Relaxed structures: Aem2 Ta3S2(010) on Fm-3m LiBr(110)

1 cell of Ta3S2(010) on 2 of LiBr(110), with [001] along [001]; the film is strained by +2.9% and −3.2% in the plane and +0.6% along its normal. The learned potential PET-MAD placed the film on the substrate, for up to three pairs of terminations. DFT then relaxed up to 6 Å on each side of the interface, with the rest of the substrate held and the rest of the film rigid, and the same atoms of each slab alone.

The interface (20 Br, 20 Li, 16 S and 24 Ta atoms), relaxed in r2SCAN+rVV10:
80
Lattice="0 5.4416 0 -7.6956 0 0 0 0 50.4" pbc="T T F"
Br -5.763 5.436 7.373
Br -1.915 5.436 7.373
Li -5.769 2.721 7.747
Li -1.921 2.721 7.747
Li -7.684 0.007 9.145
Li -3.836 0.007 9.145
Br -7.692 2.724 9.372
Br -3.844 2.724 9.372
Li -5.771 2.723 11.343
Li -1.923 2.723 11.343
Br -5.772 5.437 11.256
Br -1.925 5.437 11.256
Li -3.848 0 13.166
Li 0 0 13.166
Br -3.848 2.721 13.166
Br 0 2.721 13.166
Br -5.772 0 15.09
Br -1.924 0 15.09
Li -5.772 2.721 15.09
Li -1.924 2.721 15.09
Li -3.848 0 17.014
Li 0 0 17.014
Br -3.848 2.721 17.014
Br 0 2.721 17.014
Br -5.772 0 18.938
Br -1.924 0 18.938
Li -5.772 2.721 18.938
Li -1.924 2.721 18.938
Li -3.837 0.003 20.774
Li -0.011 0.001 20.774
Br -3.835 2.722 20.832
Br -0.014 2.72 20.825
Br -5.759 5.44 22.694
Li -5.767 2.725 22.789
Br -1.947 5.44 22.812
Li -1.921 2.724 22.944
Li -7.642 0.038 24.336
Li -3.93 0.023 24.483
Br -7.597 2.745 24.601
Br -3.941 2.686 24.631
S -4.242 5.223 27.13
S -1.848 2.475 27.206
S -6.223 2.521 28.445
Ta -3.856 3.143 28.412
S -7.619 5.233 28.448
Ta -2.281 0.431 28.451
Ta -5.227 0.436 29.358
Ta -0.915 3.146 29.378
Ta -0.453 0.365 30.812
Ta -3.067 1.794 30.841
Ta -5.706 3.073 30.803
Ta -3.096 4.51 30.838
Ta -5.248 0.444 32.252
Ta -0.898 3.174 32.258
S -6.256 2.524 33.132
S -7.624 5.272 33.14
Ta -2.301 0.45 33.271
Ta -3.89 3.145 33.264
S -1.778 2.527 34.436
S -4.388 5.239 34.436
S -4.392 2.521 35.875
S -1.784 5.252 35.873
Ta -3.895 0.428 37.046
Ta -2.307 3.177 37.04
S -7.628 2.55 37.165
S -6.257 5.239 37.174
Ta -0.9 0.453 38.05
Ta -5.253 3.163 38.061
Ta -5.726 0.379 39.49
Ta -3.094 1.753 39.453
Ta -0.446 3.099 39.487
Ta -3.069 4.477 39.456
Ta -0.888 0.432 40.906
Ta -5.268 3.152 40.916
Ta -3.853 0.432 41.833
S -7.648 2.547 41.848
Ta -2.305 3.153 41.834
S -6.207 5.272 41.852
S -4.265 2.478 43.134
S -1.889 5.201 43.129

The strained slab of Aem2 Ta3S2(010) alone (16 S and 24 Ta atoms), relaxed in r2SCAN+rVV10:
40
Lattice="0 5.4416 0 -7.6956 0 0 0 0 30.24" pbc="T T F"
S -1.885 2.457 7.104
S -4.254 5.176 7.102
Ta -2.291 0.407 8.399
S -6.215 2.5 8.419
Ta -3.849 3.128 8.399
S -7.621 5.22 8.421
Ta -5.218 0.41 9.323
Ta -0.922 3.133 9.326
Ta -0.447 0.342 10.774
Ta -3.056 1.776 10.804
Ta -5.698 3.061 10.773
Ta -3.087 4.496 10.807
Ta -5.241 0.427 12.217
Ta -0.89 3.158 12.223
S -6.249 2.508 13.097
S -7.617 5.256 13.105
Ta -2.294 0.434 13.236
Ta -3.883 3.129 13.229
S -1.771 2.511 14.401
S -4.381 5.223 14.401
S -4.385 2.505 15.84
S -1.777 5.236 15.838
Ta -3.888 0.412 17.011
Ta -2.3 3.161 17.005
S -7.621 2.534 17.13
S -6.25 5.223 17.139
Ta -0.893 0.437 18.015
Ta -5.246 3.147 18.026
Ta -3.086 1.737 19.418
Ta -3.062 4.461 19.421
Ta -5.719 0.363 19.455
Ta -0.439 3.083 19.453
Ta -0.881 0.416 20.871
Ta -5.261 3.136 20.881
Ta -3.845 0.415 21.798
S -7.641 2.531 21.813
Ta -2.298 3.137 21.799
S -6.2 5.256 21.817
S -4.258 2.462 23.099
S -1.882 5.185 23.094
